Relaxed crystal structures

W3MoS8 (P-6m2), relaxed in r2SCAN+rVV10:
{"group": "P-6m2", "cell": {"a": 3.171, "c": 24.954}, "sites": [["W", "1a", 0, 0, 0], ["W", "2h", "1/3", "2/3", 0.2503], ["Mo", "1b", 0, 0, 0.5], ["S", "2g", 0, 0, 0.1877], ["S", "2g", 0, 0, 0.3129], ["S", "2h", "1/3", "2/3", 0.0626], ["S", "2h", "1/3", "2/3", 0.4376]]}

WMoN4H4 (P-6m2), relaxed in r2SCAN+rVV10:
{"group": "P-6m2", "cell": {"a": 2.925, "c": 10.795}, "sites": [["W", "1a", 0, 0, 0], ["Mo", "1d", "1/3", "2/3", 0.5], ["N", "2h", "1/3", "2/3", 0.1124], ["H", "2h", "1/3", "2/3", 0.2062], ["N", "2g", 0, 0, 0.3882], ["H", "2g", 0, 0, 0.2942]]}

MgWMoN4H2 (P3m1), relaxed in r2SCAN+rVV10:
{"group": "P3m1", "cell": {"a": 2.913, "c": 10.672}, "sites": [["Mg", "1a", 0, 0, 0], ["N", "1b", "1/3", "2/3", 0.1252], ["W", "1c", "2/3", "1/3", 0.2461], ["N", "1b", "1/3", "2/3", 0.3606], ["H", "1b", "1/3", "2/3", 0.4555], ["H", "1c", "2/3", "1/3", 0.546], ["N", "1c", "2/3", "1/3", 0.641], ["Mo", "1b", "1/3", "2/3", 0.7548], ["N", "1c", "2/3", "1/3", 0.875]]}

Mg3W2Mo2N8H2 (P-3m1), relaxed in r2SCAN+rVV10:
{"group": "P-3m1", "cell": {"a": 2.908, "c": 21.204}, "sites": [["Mg", "1a", 0, 0, 0], ["N", "2d", "1/3", "2/3", 0.0631], ["W", "2d", "2/3", "1/3", 0.1243], ["N", "2d", "1/3", "2/3", 0.1854], ["Mg", "2c", 0, 0, 0.2485], ["N", "2d", "2/3", "1/3", 0.3115], ["Mo", "2d", "1/3", "2/3", 0.372], ["N", "2d", "2/3", "1/3", 0.4293], ["H", "2d", "2/3", "1/3", 0.4772]]}

Mg7W3Mo3(OH)2N12 (P3m1), relaxed in r2SCAN+rVV10:
{"group": "P3m1", "cell": {"a": 2.916, "c": 36.282}, "sites": [["Mg", "1a", 0, 0, 0], ["N", "1b", "1/3", "2/3", 0.0369], ["W", "1c", "2/3", "1/3", 0.0725], ["N", "1b", "1/3", "2/3", 0.1082], ["Mg", "1a", 0, 0, 0.1451], ["N", "1c", "2/3", "1/3", 0.182], ["W", "1b", "1/3", "2/3", 0.2177], ["N", "1c", "2/3", "1/3", 0.2533], ["Mg", "1a", 0, 0, 0.2902], ["N", "1b", "1/3", "2/3", 0.327], ["Mo", "1c", "2/3", "1/3", 0.3625], ["N", "1b", "1/3", "2/3", 0.398], ["Mg", "1a", 0, 0, 0.4349], ["O", "1c", "2/3", "1/3", 0.4648], ["H", "1c", "2/3", "1/3", 0.4913], ["H", "1b", "1/3", "2/3", 0.5093], ["O", "1b", "1/3", "2/3", 0.5357], ["Mg", "1a", 0, 0, 0.5656], ["N", "1c", "2/3", "1/3", 0.6025], ["Mo", "1b", "1/3", "2/3", 0.638], ["N", "1c", "2/3", "1/3", 0.6735], ["Mg", "1a", 0, 0, 0.7103], ["N", "1b", "1/3", "2/3", 0.7471], ["Mo", "1c", "2/3", "1/3", 0.7826], ["N", "1b", "1/3", "2/3", 0.8181], ["Mg", "1a", 0, 0, 0.8549], ["N", "1c", "2/3", "1/3", 0.8918], ["W", "1b", "1/3", "2/3", 0.9274], ["N", "1c", "2/3", "1/3", 0.9631]]}

Mg9W4Mo4(OH)2N16 (P-3m1), relaxed in r2SCAN+rVV10:
{"group": "P-3m1", "cell": {"a": 2.913, "c": 46.808}, "sites": [["Mg", "1a", 0, 0, 0], ["N", "2d", "1/3", "2/3", 0.0286], ["W", "2d", "2/3", "1/3", 0.0563], ["N", "2d", "1/3", "2/3", 0.0839], ["Mg", "2c", 0, 0, 0.1125], ["N", "2d", "2/3", "1/3", 0.1411], ["W", "2d", "1/3", "2/3", 0.1688], ["N", "2d", "2/3", "1/3", 0.1964], ["Mg", "2c", 0, 0, 0.225], ["N", "2d", "1/3", "2/3", 0.2536], ["Mo", "2d", "2/3", "1/3", 0.2811], ["N", "2d", "1/3", "2/3", 0.3086], ["Mg", "2c", 0, 0, 0.3371], ["N", "2d", "2/3", "1/3", 0.3657], ["Mo", "2d", "1/3", "2/3", 0.3932], ["N", "2d", "2/3", "1/3", 0.4207], ["Mg", "2c", 0, 0, 0.4493], ["O", "2d", "1/3", "2/3", 0.4725], ["H", "2d", "1/3", "2/3", 0.493]]}

Mg7Al2W4Mo4N18H2 (P-3m1), relaxed in r2SCAN+rVV10:
{"group": "P-3m1", "cell": {"a": 2.923, "c": 47.708}, "sites": [["Mg", "1a", 0, 0, 0], ["N", "2d", "1/3", "2/3", 0.028], ["W", "2d", "2/3", "1/3", 0.0551], ["N", "2d", "1/3", "2/3", 0.0823], ["Mg", "2c", 0, 0, 0.1103], ["N", "2d", "2/3", "1/3", 0.1383], ["W", "2d", "1/3", "2/3", 0.1654], ["N", "2d", "2/3", "1/3", 0.1925], ["Mg", "2c", 0, 0, 0.2206], ["N", "2d", "1/3", "2/3", 0.2485], ["Mo", "2d", "2/3", "1/3", 0.2755], ["N", "2d", "1/3", "2/3", 0.3024], ["Mg", "2c", 0, 0, 0.3304], ["N", "2d", "2/3", "1/3", 0.3584], ["Mo", "2d", "1/3", "2/3", 0.3853], ["N", "2d", "2/3", "1/3", 0.4113], ["Al", "2d", "2/3", "1/3", 0.4488], ["N", "2d", "1/3", "2/3", 0.4642], ["H", "2d", "1/3", "2/3", 0.4855]]}

Mg4W3Mo2N10H2 (P63/mmc), relaxed in r2SCAN+rVV10:
{"group": "P6_3/mmc", "cell": {"a": 2.907, "c": 52.953}, "sites": [["W", "2d", "2/3", "1/3", 0.25], ["N", "4f", "1/3", "2/3", 0.2745], ["Mg", "4e", 0, 0, 0.2998], ["N", "4f", "2/3", "1/3", 0.325], ["W", "4f", "1/3", "2/3", 0.3495], ["N", "4f", "2/3", "1/3", 0.374], ["Mg", "4e", 0, 0, 0.3993], ["N", "4f", "1/3", "2/3", 0.4245], ["Mo", "4f", "2/3", "1/3", 0.4488], ["N", "4f", "1/3", "2/3", 0.4717], ["H", "4f", "1/3", "2/3", 0.4909]]}

HfWMoC2N2H2 (P3m1), relaxed in r2SCAN+rVV10:
{"group": "P3m1", "cell": {"a": 3.037, "c": 10.693}, "sites": [["Hf", "1a", 0, 0, 0], ["C", "1b", "1/3", "2/3", 0.1315], ["W", "1c", "2/3", "1/3", 0.2494], ["N", "1b", "1/3", "2/3", 0.3618], ["H", "1b", "1/3", "2/3", 0.4569], ["H", "1c", "2/3", "1/3", 0.5436], ["N", "1c", "2/3", "1/3", 0.6387], ["Mo", "1b", "1/3", "2/3", 0.7504], ["C", "1c", "2/3", "1/3", 0.8685]]}

Mg4W3Mo2N10H2 (Cmcm), relaxed in r2SCAN+rVV10:
{"group": "Cmcm", "cell": {"a": 14.532, "b": 5.026, "c": 10.543}, "sites": [["Mg", "8e", 0.1948, 0, 0], ["Mg", "8e", 0.3947, 0, 0], ["W", "4c", 0, 0.3352, 0.25], ["Mo", "8g", 0.1998, 0.3487, 0.25], ["W", "8g", 0.3979, 0.3532, 0.25], ["N", "8f", 0, 0.6879, 0.1277], ["N", "16h", 0.1995, 0.6804, 0.1269], ["N", "16h", 0.3999, 0.6798, 0.1293], ["H", "8f", 0, 0.7978, 0.0451]]}
